Relaxed structures: amorphous Fe80B13Nb7

A learned potential made each cell by melting and quenching, and DFT then relaxed it at 0 K.

A cell of the glass, with its volume free (13 B, 80 Fe and 7 Nb atoms), relaxed in r2SCAN:
100
Lattice="10.4745 0 0 0 10.4745 0 0 0 10.4745" pbc="T T T"
Fe 9.368 7.408 0.139
Fe 8.806 10.362 0.15
Fe 5.345 6.642 0.288
B 8.403 3.855 0.373
Fe 0.495 0.965 0.815
Fe 0.767 8.75 0.769
Fe 5.122 2.343 1.023
Fe 3.845 4.958 0.981
Fe 2.622 2.249 1.289
Fe 1.122 6.198 1.301
Fe 4.161 10.456 1.414
Fe 0.275 3.485 1.509
B 8.18 8.76 1.48
Fe 6.558 4.44 1.626
Fe 3.196 7.98 1.56
Nb 6.871 0.317 1.846
Fe 8.845 2.086 1.857
Fe 8.967 5.19 1.932
Fe 5.658 8.638 1.891
B 2.113 4.35 1.981
Fe 7.27 6.879 2.058
Fe 9.737 9.979 2.408
Fe 9.659 7.482 2.485
Fe 1.978 10.376 2.451
Fe 4.977 6.3 2.705
Fe 4.366 3.925 3.023
Fe 6.517 2.516 3.239
Fe 4.173 1.366 3.34
Fe 2.769 5.973 3.254
Fe 1.336 8.083 3.306
Fe 0.339 1.694 3.353
Fe 7.748 8.958 3.457
Fe 3.65 9.064 3.614
Fe 2.237 3.064 3.675
Nb 0.431 5.142 3.769
Fe 8.828 3.492 3.911
B 0.536 10.151 4.078
Fe 6.677 4.864 4.159
Fe 5.932 0.094 4.266
Nb 8.567 0.799 4.446
Fe 8.381 6.632 4.374
Nb 5.758 7.836 4.474
Fe 9.789 8.564 4.712
Fe 2.33 0.797 4.812
Fe 4.648 3.016 5.17
Fe 4.607 5.501 5.323
Fe 2.998 7.197 5.365
Fe 0.441 2.905 5.487
Fe 7.106 2.571 5.629
Fe 2.321 4.645 5.589
Fe 1.597 8.978 5.593
B 4.288 1.075 5.784
Fe 7.649 9.019 5.943
Fe 4.018 9.559 5.925
Fe 0.059 0.444 6.014
Fe 0.473 6.699 5.965
Nb 8.784 4.824 6.187
Fe 6.771 6.646 6.333
B 8.882 7.266 6.315
Fe 6.216 0.505 6.61
B 4.712 7.452 6.565
Fe 2.587 2.262 6.716
Fe 6.211 4.385 6.877
Fe 9.167 2.177 6.967
Fe 9.848 8.914 7.133
Fe 4.983 2.348 7.449
Fe 3.812 4.396 7.47
Fe 1.838 10.398 7.465
B 0.615 1.77 7.59
Fe 2.304 6.218 7.747
Fe 5.813 8.917 7.727
Nb 0.774 4.112 7.869
Fe 3.328 8.418 7.91
Fe 7.196 2.171 8.102
B 7.315 5.663 8.104
Fe 3.976 0.379 8.181
Fe 9.778 6.425 8.206
Fe 7.842 7.69 8.174
Fe 8.006 10.323 8.242
Fe 5.282 6.596 8.383
Fe 8.502 4.056 8.611
Fe 0.993 8.233 8.689
Fe 0.003 0.105 8.928
B 9.304 8.835 9.136
Fe 1.808 1.784 9.311
Fe 3.738 3.031 9.45
B 3.815 5.333 9.369
Nb 5.902 4.155 9.524
B 0.913 6.307 9.545
Fe 5.892 0.565 9.577
Fe 9.778 2.39 9.68
Fe 2.815 7.089 9.944
Fe 4.624 8.962 9.983
Fe 7.676 5.887 10.135
Fe 2.399 9.963 10.058
B 3.815 1.1 10.202
Fe 1.937 4.463 10.165
Fe 10.009 4.968 10.183
Fe 7.038 8.525 10.219
Fe 7.393 2.187 10.45

A cell of the glass, with its volume free (13 B, 80 Fe and 7 Nb atoms), relaxed in r2SCAN:
100
Lattice="10.5029 0 0 0 10.5029 0 0 0 10.5029" pbc="T T T"
Fe 1.869 5.308 0.135
B 4.329 2.245 0.295
Fe 4.058 6.092 0.311
Fe 4.567 0.005 0.434
Fe 0.218 0.383 0.439
Fe 8.788 1.903 0.71
Fe 6.29 6.642 0.72
Fe 8.332 7.66 0.717
Fe 0.054 8.587 0.667
Fe 6.541 9.214 0.68
Fe 1.022 2.679 0.881
Fe 10.17 6.156 0.893
Fe 6.161 1.949 1.262
Fe 7.451 4.028 1.378
Fe 3.541 3.848 1.48
Nb 4.252 8.085 1.991
Nb 8.41 10.044 2
Fe 3.735 1.642 2.143
B 3.13 5.905 2.107
Fe 2.089 10.327 2.055
Fe 1.65 7.479 2.192
Fe 1.415 4.824 2.405
B 9.446 7.756 2.388
Fe 9.72 3.796 2.547
Fe 8.21 6.012 2.565
Fe 10.152 1.245 2.655
Nb 5.37 5.442 2.809
Fe 6.887 7.971 2.948
Fe 1.565 2.48 3.181
Fe 0.143 9.188 3.175
Nb 5.563 10.421 3.204
Fe 7.842 2.096 3.252
B 7.382 4.266 3.485
Fe 5.541 2.852 3.605
Fe 10.491 6.334 3.565
Fe 3.343 3.795 3.936
Fe 2.868 6.396 4.115
Fe 2.95 9.062 4.104
Fe 1.059 0.442 4.375
Fe 3.555 1.105 4.45
Fe 8.938 7.918 4.536
Fe 9.028 4.801 4.649
Fe 5.035 7.679 4.645
Fe 8.744 0.123 4.72
Fe 9.928 2.458 4.82
Fe 0.96 4.449 4.821
Fe 6.959 6.197 4.914
Fe 1.057 7.84 5.197
B 10.387 9.543 5.226
Fe 6.895 9.066 5.278
Fe 6.322 1.098 5.365
Fe 7.183 3.431 5.408
Fe 4.679 5.139 5.41
Fe 1.913 2.302 5.623
B 2.877 4.159 5.895
Fe 4.474 9.97 5.9
B 8.395 1.659 6.174
Fe 4.61 2.699 6.211
Fe 1.913 9.922 6.33
B 8.057 5.204 6.36
Fe 3.402 7.675 6.383
Fe 9.967 6.26 6.479
Fe 1.84 5.904 6.556
Fe 10.416 0.935 6.661
B 5.439 6.48 6.682
Fe 9.692 8.993 6.989
Fe 7.63 10.305 7.223
Nb 7.654 7.311 7.271
Nb 9.217 3.608 7.417
Fe 1.333 3.719 7.431
Fe 6.398 4.586 7.449
Fe 6.849 2.127 7.463
Fe 5.382 8.424 7.471
Fe 2.781 1.381 7.695
Fe 1.197 7.891 7.791
Fe 5.232 0.301 8.024
Nb 3.763 4.747 8.005
Fe 3.22 9.478 8.279
Fe 8.968 1.259 8.619
Fe 0.441 5.633 8.699
Fe 0.72 10.061 8.705
Fe 5.592 6.355 8.841
Fe 5.022 2.471 8.877
Fe 2.991 7.004 8.884
B 6.642 9.352 8.918
Fe 0.667 1.942 8.982
Fe 9.611 7.548 9.066
Fe 7.442 3.182 9.523
B 0.962 3.848 9.507
Fe 7.969 5.615 9.575
B 7.092 7.785 9.552
Fe 2.846 3.169 9.712
Fe 8.66 9.604 9.67
Fe 6.858 0.796 9.769
Fe 4.84 8.377 9.84
B 1.061 7.2 9.965
Fe 2.599 0.84 10.109
Fe 5.532 4.31 10.337
Fe 9.661 4.015 10.42
Fe 2.376 8.809 10.496

A cell of the glass, with its volume free (13 B, 80 Fe and 7 Nb atoms), relaxed in r2SCAN:
100
Lattice="10.485 0 0 0 10.485 0 0 0 10.485" pbc="T T T"
Fe 0.496 0.141 0.154
Fe 4.545 7.892 0.159
Fe 5.093 5.393 0.366
Fe 4.749 10.457 0.424
Fe 8.824 1.875 0.515
B 6.672 6.936 0.525
Fe 2.784 1.369 0.569
Fe 6.917 3.479 0.693
Fe 9.528 4.328 0.755
Fe 2.076 8.31 0.813
Fe 6.634 9.083 0.901
Fe 8.958 6.731 1.013
B 8.72 8.784 1.019
Fe 0.809 6.273 1.464
Fe 4.49 3.314 1.637
Fe 6.319 1.452 1.761
Nb 1.965 3.91 1.83
Fe 7.378 5.336 2.058
Fe 3.299 6.295 2.094
Fe 8.319 0.067 2.225
Fe 2.1 10.174 2.228
Fe 5.575 7.108 2.314
Fe 4.016 8.771 2.287
B 4.154 0.468 2.365
Nb 0.253 1.467 2.443
Fe 10.293 9.064 2.417
B 5.162 5.123 2.493
Fe 8.383 2.921 2.603
Nb 7.809 7.837 2.996
Fe 2.786 1.778 3.144
Fe 5.956 10.021 3.135
Fe 10.294 4.166 3.156
Fe 6.292 3.584 3.408
Fe 1.688 8.015 3.391
Fe 9.928 6.465 3.596
Fe 4.936 1.728 3.909
Fe 1.662 5.549 3.911
B 9.498 0.049 4.029
Fe 3.894 4.162 3.971
Fe 6.114 5.781 4.302
Fe 3.604 9.996 4.299
Nb 7.438 1.557 4.58
Fe 1.659 3.061 4.603
Fe 9.863 2.197 4.688
Fe 5.77 8.325 4.741
Fe 1.1 10.454 4.687
Fe 8.43 4.539 4.797
Nb 3.601 7.246 4.774
Fe 9.908 8.47 4.869
Fe 7.749 9.58 4.884
B 9.799 6.341 5.649
Fe 7.865 6.853 5.558
Fe 5.5 0.177 5.707
Fe 3.149 1.381 5.767
B 4.954 4.887 5.774
Fe 0.295 4.411 5.902
Fe 2.9 5.114 5.946
Fe 1.198 7.078 5.943
Fe 9.389 0.084 6.244
Fe 5.181 2.853 6.171
Fe 5.595 6.701 6.504
B 0.499 9.043 6.512
Fe 0.696 1.664 6.631
Fe 8.756 2.846 6.709
Fe 2.441 9.616 6.731
Fe 6.809 4.613 6.925
Fe 7.118 8.69 7.03
Fe 4.688 9 7.048
Fe 2.509 3.187 7.167
Fe 7.245 0.755 7.272
Fe 9.13 5.374 7.393
Fe 9.408 7.869 7.388
Fe 3.349 7.186 7.624
B 7.48 6.671 7.685
B 6.691 2.625 7.772
Fe 4.295 4.984 7.873
Fe 1.598 5.441 7.978
B 8.568 9.775 8.124
Nb 4.537 1.217 8.257
Fe 1.2 7.817 8.34
Fe 0.256 9.942 8.326
Fe 0.282 3.521 8.353
Fe 9.501 1.362 8.615
Fe 1.849 1.243 8.682
Fe 5.669 6.943 8.822
Fe 8.343 3.444 9.025
Fe 6.11 9.614 8.993
Fe 5.739 3.72 9.162
Fe 3.085 9.383 9.215
Fe 10.183 6.038 9.466
Fe 8.023 7.978 9.456
Fe 6.775 1.381 9.719
Nb 3.072 3.55 9.656
Fe 7.539 5.548 9.683
Fe 2.687 6.275 10.072
Fe 8.542 10.218 10.119
B 1.082 4.691 10.191
Fe 10.385 8.317 10.299
B 4.907 2.141 10.428
Fe 0.591 2.556 10.471

A cell of the glass, with its volume free (13 B, 80 Fe and 7 Nb atoms), relaxed in r2SCAN:
100
Lattice="10.4811 0 0 0 10.4811 0 0 0 10.4811" pbc="T T T"
Fe 7.771 8.956 0.067
Fe 8.255 4.761 0.161
Fe 7.114 2.554 0.253
Fe 0.469 3.096 0.368
Fe 9.103 0.825 0.749
Fe 2.789 6.206 0.684
Fe 6.482 0.394 1.02
Fe 6.039 6.22 1.152
Fe 1.192 0.299 1.344
B 8.868 3.034 1.387
Fe 10.088 8.858 1.611
Fe 4.096 0.071 1.701
Fe 0.723 6.791 1.706
Fe 2.812 8.518 1.659
Fe 2.724 2.226 1.831
Fe 4.247 4.639 1.751
Fe 5.694 8.513 1.811
B 4.261 6.962 1.943
Fe 5.294 2.244 2.138
Fe 9.761 4.842 2.061
Nb 8.178 6.979 2.082
Fe 1.691 4.461 2.151
Fe 7.892 9.613 2.445
Fe 0.132 2.261 2.51
Nb 6.951 4.179 2.572
Fe 7.851 1.6 2.778
B 2.576 10.219 2.993
B 9.018 3.26 3.238
Fe 9.869 0.066 3.26
Fe 2.758 6.367 3.284
Fe 5.878 0.034 3.382
Fe 5.443 6.196 3.559
Fe 1.197 8.844 3.607
B 1.823 3.007 3.693
Fe 3.839 1.09 4.012
Fe 6.648 8.283 4.025
Nb 4.056 3.759 4.093
Nb 0.29 6.311 4.112
Fe 9.157 8.361 4.126
Nb 3.959 8.498 4.063
Fe 1.404 0.955 4.181
Fe 0.023 3.905 4.444
B 1.971 4.642 4.478
Fe 6.208 2.105 4.585
Fe 7.811 6.119 4.609
Fe 9.681 1.699 4.902
Fe 7.835 0.042 5.019
Fe 8.039 3.806 5.004
Fe 3.357 5.987 5.616
Fe 1.971 2.779 5.808
Fe 10.36 9.615 5.767
Fe 5.427 9.904 5.758
B 9.415 5.058 5.887
Fe 5.587 7.008 5.851
Fe 1.659 7.83 5.905
Fe 2.792 10.339 5.88
B 8.064 2.047 6.008
Fe 5.803 4.295 5.96
Fe 7.638 8.349 6.101
Fe 4.284 1.964 6.215
Fe 9.609 7.077 6.276
Fe 1.04 5.265 6.568
Fe 0.824 1.063 6.834
Fe 9.835 3.123 6.821
Fe 6.424 1.356 6.87
Fe 3.839 8.157 6.928
Fe 7.455 6.062 7.037
Fe 3.392 4.154 7.169
B 7.084 9.957 7.272
Fe 8.836 0.702 7.435
Fe 7.537 3.322 7.636
Fe 1.953 9.475 7.947
B 10.373 9.887 7.878
Fe 4.551 0.039 8.026
Fe 5.116 5.693 8.009
Fe 0.357 7.611 8.141
Fe 5.982 8.331 8.07
Fe 2.853 1.721 8.181
Fe 8.558 8.614 8.231
Fe 5.27 2.938 8.341
Fe 2.565 6.453 8.27
Fe 1.135 3.439 8.359
Nb 9.417 5.301 8.355
B 7.022 4.886 8.841
B 3.581 8.654 8.955
Fe 6.979 0.629 9.121
Fe 0.551 1.086 9.2
Fe 9.162 2.595 9.34
Fe 7.123 6.756 9.579
Fe 10.193 9.519 9.842
Nb 3.138 3.981 9.929
Fe 4.54 7.105 9.975
Fe 0.836 5.465 10.059
Fe 1.642 8.074 10.127
Fe 2.795 10.327 10.052
Fe 4.582 1.606 10.249
Fe 5.12 9.434 10.169
B 2.156 1.869 10.276
Fe 5.685 4.419 10.271
Fe 9.566 7.133 10.31
